Relaxed structures from a DFT study of CH2NH2 adsorbed on Si-terminated TiSi(210) (axes b < c < a)

They can include metastable forms and reference structures, such as a clean host or a free molecule. Learned potentials proposed many of the starting structures, and made any amorphous part.

A slab (CH4NSi32Ti32), relaxed in rev-vdW-DF2 with the first 36 atoms held:
70
Lattice="10.9641 0 0 -4.5495 8.8918 0 0 0 25" pbc="T T F"
Si -0.157 1.901 6
Si 4.657 3.206 6
Si -2.432 6.347 6
Si 2.382 7.652 6
Ti 2.087 3.151 6.142
Ti 6.984 4.295 6.142
Ti -0.188 7.597 6.142
Ti 4.709 8.741 6.142
Ti 1.447 0.019 6.636
Ti 6.344 1.162 6.636
Ti -0.828 4.465 6.636
Ti 4.069 5.608 6.636
Si 3.774 1.107 6.778
Si 8.588 2.413 6.778
Si 1.499 5.553 6.778
Si 6.313 6.859 6.778
Si 8.401 0.67 8.426
Si 2.251 1.975 8.426
Si 6.126 5.116 8.426
Si -0.024 6.421 8.426
Ti -0.319 1.92 8.568
Ti 4.578 3.064 8.568
Ti -2.594 6.366 8.568
Ti 2.303 7.51 8.568
Ti 7.73 3.234 9.062
Ti 1.663 4.377 9.062
Ti 5.455 7.68 9.062
Ti -0.612 8.823 9.062
Si 6.182 1.181 9.204
Si -0.907 4.322 9.204
Si 3.907 5.627 9.204
Si -3.182 8.768 9.204
Si -0.155 0.744 10.852
Si 3.72 3.885 10.852
Si -2.43 5.19 10.852
Si 1.445 8.331 10.852
Ti 8.229 0.696 11.038
Ti 2.173 1.82 11.04
Ti 5.955 5.14 11.034
Ti -0.105 6.268 11.025
Ti 5.314 1.995 11.517
Ti -0.749 3.157 11.547
Ti 3.042 6.445 11.511
Ti -3.023 7.583 11.508
Si 7.616 3.137 11.627
Si 1.516 4.354 11.638
Si 5.346 7.579 11.62
Si -0.755 8.787 11.625
Ti -0.21 0.597 13.346
Ti -2.513 5.067 13.336
Si 1.304 2.693 13.449
Ti 3.583 3.898 13.35
Ti 1.313 8.347 13.352
Si 6.163 3.904 13.523
Si -0.969 7.147 13.495
Si 3.905 8.357 13.519
Ti 2.929 0.809 13.768
Ti 7.816 1.877 13.754
Ti 5.595 6.343 13.761
Ti 0.687 5.277 13.866
Si 5.217 1.814 14.197
Si 2.989 6.279 14.182
Si -3.208 7.604 14.19
Si -0.985 3.109 14.324
N 0.29 5.008 16.022
C -0.27 3.626 16.094
H -0.417 5.704 16.275
H 0.538 2.935 16.372
H 1.093 5.141 16.643
H -1.069 3.556 16.851

A slab (CH4NSi32Ti32), relaxed in rev-vdW-DF2 with the first 36 atoms held:
70
Lattice="10.9641 0 0 -4.5495 8.8918 0 0 0 25" pbc="T T F"
Si -0.157 1.901 6
Si 4.657 3.206 6
Si -2.432 6.347 6
Si 2.382 7.652 6
Ti 2.087 3.151 6.142
Ti 6.984 4.295 6.142
Ti -0.188 7.597 6.142
Ti 4.709 8.741 6.142
Ti 1.447 0.019 6.636
Ti 6.344 1.162 6.636
Ti -0.828 4.465 6.636
Ti 4.069 5.608 6.636
Si 3.774 1.107 6.778
Si 8.588 2.413 6.778
Si 1.499 5.553 6.778
Si 6.313 6.859 6.778
Si 8.401 0.67 8.426
Si 2.251 1.975 8.426
Si 6.126 5.116 8.426
Si -0.024 6.421 8.426
Ti -0.319 1.92 8.568
Ti 4.578 3.064 8.568
Ti -2.594 6.366 8.568
Ti 2.303 7.51 8.568
Ti 7.73 3.234 9.062
Ti 1.663 4.377 9.062
Ti 5.455 7.68 9.062
Ti -0.612 8.823 9.062
Si 6.182 1.181 9.204
Si -0.907 4.322 9.204
Si 3.907 5.627 9.204
Si -3.182 8.768 9.204
Si -0.155 0.744 10.852
Si 3.72 3.885 10.852
Si -2.43 5.19 10.852
Si 1.445 8.331 10.852
Ti 8.23 0.694 11.034
Ti 2.17 1.822 11.025
Ti 5.954 5.142 11.038
Ti -0.102 6.266 11.04
Ti 5.317 1.999 11.511
Ti -0.749 3.138 11.507
Ti 3.039 6.441 11.517
Ti -3.024 7.604 11.547
Si 7.621 3.134 11.62
Si 1.52 4.341 11.625
Si 5.342 7.583 11.627
Si -0.759 8.8 11.638
Ti -0.239 0.621 13.335
Ti -2.485 5.043 13.347
Ti 3.588 3.901 13.352
Si -0.971 7.139 13.449
Ti 1.308 8.344 13.35
Si 1.306 2.701 13.494
Si 6.18 3.911 13.519
Si 3.888 8.35 13.523
Ti 7.87 1.897 13.761
Ti 0.654 5.255 13.768
Ti 5.541 6.323 13.754
Ti 2.961 0.832 13.864
Si 5.263 1.833 14.182
Si -0.933 3.158 14.19
Si 2.942 6.26 14.197
Si -3.26 7.555 14.325
N 2.554 0.568 16.021
C -2.543 8.073 16.094
H 1.835 1.258 16.26
H -1.726 7.39 16.365
H 3.348 0.714 16.65
H -3.337 7.993 16.854

A slab (CH4NSi32Ti32), relaxed in rev-vdW-DF2 with the first 36 atoms held:
70
Lattice="10.9641 0 0 -4.5495 8.8918 0 0 0 25" pbc="T T F"
Si -0.157 1.901 6
Si 4.657 3.206 6
Si -2.432 6.347 6
Si 2.382 7.652 6
Ti 2.087 3.151 6.142
Ti 6.984 4.295 6.142
Ti -0.188 7.597 6.142
Ti 4.709 8.741 6.142
Ti 1.447 0.019 6.636
Ti 6.344 1.162 6.636
Ti -0.828 4.465 6.636
Ti 4.069 5.608 6.636
Si 3.774 1.107 6.778
Si 8.588 2.413 6.778
Si 1.499 5.553 6.778
Si 6.313 6.859 6.778
Si 8.401 0.67 8.426
Si 2.251 1.975 8.426
Si 6.126 5.116 8.426
Si -0.024 6.421 8.426
Ti -0.319 1.92 8.568
Ti 4.578 3.064 8.568
Ti -2.594 6.366 8.568
Ti 2.303 7.51 8.568
Ti 7.73 3.234 9.062
Ti 1.663 4.377 9.062
Ti 5.455 7.68 9.062
Ti -0.612 8.823 9.062
Si 6.182 1.181 9.204
Si -0.907 4.322 9.204
Si 3.907 5.627 9.204
Si -3.182 8.768 9.204
Si -0.155 0.744 10.852
Si 3.72 3.885 10.852
Si -2.43 5.19 10.852
Si 1.445 8.331 10.852
Ti 8.232 0.694 11.04
Ti 2.179 1.811 11.024
Ti 5.953 5.145 11.035
Ti -0.096 6.26 11.042
Ti 5.289 1.997 11.541
Ti -0.747 3.143 11.51
Ti 3.041 6.447 11.511
Ti -3.024 7.585 11.506
Si 7.617 3.129 11.619
Si 1.529 4.34 11.62
Si 5.343 7.581 11.623
Si -0.761 8.774 11.639
Ti -0.204 0.61 13.345
Si 1.305 2.703 13.449
Ti 3.606 3.892 13.358
Ti -2.459 5.065 13.352
Ti 1.317 8.328 13.359
Si 6.219 3.938 13.487
Si -0.959 7.156 13.532
Si 3.909 8.354 13.526
Ti 7.928 1.912 13.757
Ti 0.677 5.262 13.763
Ti 5.598 6.348 13.759
Ti 2.928 0.801 13.852
Si 5.363 1.802 14.186
Si -0.901 3.18 14.202
Si 2.973 6.264 14.187
Si -3.209 7.606 14.184
H 3.562 3.489 15.469
C 4.136 2.532 15.606
N 3.155 1.461 15.937
H 2.316 1.818 16.403
H 3.577 0.737 16.524
H 4.805 2.762 16.453

A slab (CH4NSi32Ti32), relaxed in rev-vdW-DF2 with the first 36 atoms held:
70
Lattice="10.9641 0 0 -4.5495 8.8918 0 0 0 25" pbc="T T F"
Si -0.157 1.901 6
Si 4.657 3.206 6
Si -2.432 6.347 6
Si 2.382 7.652 6
Ti 2.087 3.151 6.142
Ti 6.984 4.295 6.142
Ti -0.188 7.597 6.142
Ti 4.709 8.741 6.142
Ti 1.447 0.019 6.636
Ti 6.344 1.162 6.636
Ti -0.828 4.465 6.636
Ti 4.069 5.608 6.636
Si 3.774 1.107 6.778
Si 8.588 2.413 6.778
Si 1.499 5.553 6.778
Si 6.313 6.859 6.778
Si 8.401 0.67 8.426
Si 2.251 1.975 8.426
Si 6.126 5.116 8.426
Si -0.024 6.421 8.426
Ti -0.319 1.92 8.568
Ti 4.578 3.064 8.568
Ti -2.594 6.366 8.568
Ti 2.303 7.51 8.568
Ti 7.73 3.234 9.062
Ti 1.663 4.377 9.062
Ti 5.455 7.68 9.062
Ti -0.612 8.823 9.062
Si 6.182 1.181 9.204
Si -0.907 4.322 9.204
Si 3.907 5.627 9.204
Si -3.182 8.768 9.204
Si -0.155 0.744 10.852
Si 3.72 3.885 10.852
Si -2.43 5.19 10.852
Si 1.445 8.331 10.852
Ti 8.233 0.682 11.047
Ti 2.171 1.83 11.037
Ti 5.959 5.154 11.031
Ti -0.11 6.272 11.044
Ti 5.317 1.986 11.488
Ti -0.75 3.138 11.503
Ti 3.054 6.444 11.513
Ti -3.021 7.592 11.492
Si 7.627 3.134 11.605
Si 1.512 4.352 11.62
Si -0.756 8.792 11.619
Si 5.354 7.578 11.681
Ti -0.254 0.688 13.338
Ti 3.562 3.911 13.348
Si 6.113 3.851 13.358
Ti -2.609 5.125 13.429
Ti 1.322 8.359 13.354
Si 1.279 2.747 13.53
Si -0.972 7.191 13.536
Si 3.906 8.359 13.554
Ti 2.956 0.88 13.74
Ti 7.856 1.897 13.747
Ti 0.658 5.287 13.762
Ti 5.689 6.303 13.922
Si -3.184 7.802 14.088
Si 5.255 1.839 14.207
Si -0.979 3.231 14.179
Si 2.956 6.279 14.182
C 6.957 5.234 15.602
H 6.68 4.22 15.905
H 7.972 5.479 15.954
N 5.946 6.182 16.057
H 6.301 7.031 16.497
H 5.193 5.765 16.604

A slab (CH4NSi32Ti32), relaxed in rev-vdW-DF2 with the first 36 atoms held:
70
Lattice="10.9641 0 0 -4.5495 8.8918 0 0 0 25" pbc="T T F"
Si -0.157 1.901 6
Si 4.657 3.206 6
Si -2.432 6.347 6
Si 2.382 7.652 6
Ti 2.087 3.151 6.142
Ti 6.984 4.295 6.142
Ti -0.188 7.597 6.142
Ti 4.709 8.741 6.142
Ti 1.447 0.019 6.636
Ti 6.344 1.162 6.636
Ti -0.828 4.465 6.636
Ti 4.069 5.608 6.636
Si 3.774 1.107 6.778
Si 8.588 2.413 6.778
Si 1.499 5.553 6.778
Si 6.313 6.859 6.778
Si 8.401 0.67 8.426
Si 2.251 1.975 8.426
Si 6.126 5.116 8.426
Si -0.024 6.421 8.426
Ti -0.319 1.92 8.568
Ti 4.578 3.064 8.568
Ti -2.594 6.366 8.568
Ti 2.303 7.51 8.568
Ti 7.73 3.234 9.062
Ti 1.663 4.377 9.062
Ti 5.455 7.68 9.062
Ti -0.612 8.823 9.062
Si 6.182 1.181 9.204
Si -0.907 4.322 9.204
Si 3.907 5.627 9.204
Si -3.182 8.768 9.204
Si -0.155 0.744 10.852
Si 3.72 3.885 10.852
Si -2.43 5.19 10.852
Si 1.445 8.331 10.852
Ti 8.229 0.684 11.042
Ti 2.163 1.832 11.049
Ti 5.961 5.133 11.036
Ti -0.091 6.265 11.031
Ti 5.316 2 11.504
Ti -0.743 3.148 11.511
Ti 3.051 6.444 11.494
Ti -3.033 7.595 11.485
Si 7.622 3.125 11.622
Si 5.348 7.581 11.619
Si -0.753 8.798 11.605
Si 1.521 4.354 11.68
Ti 3.615 3.842 13.34
Ti -2.505 5.051 13.347
Ti -0.208 0.633 13.353
Si -1.058 7.152 13.356
Ti 1.287 8.228 13.43
Si 6.182 3.875 13.531
Si 3.919 8.341 13.532
Si 1.308 2.727 13.555
Ti 2.926 0.815 13.747
Ti 5.649 6.326 13.738
Ti 7.88 1.885 13.762
Ti 0.681 5.372 13.923
Si 3.12 6.196 14.09
Si 5.251 1.766 14.179
Si -0.938 3.174 14.182
Si -3.195 7.634 14.207
C 0.559 7.032 15.604
H -0.425 7.404 15.904
H 1.353 7.706 15.961
N 0.727 5.655 16.058
H 1.621 5.442 16.499
H -0.054 5.293 16.604
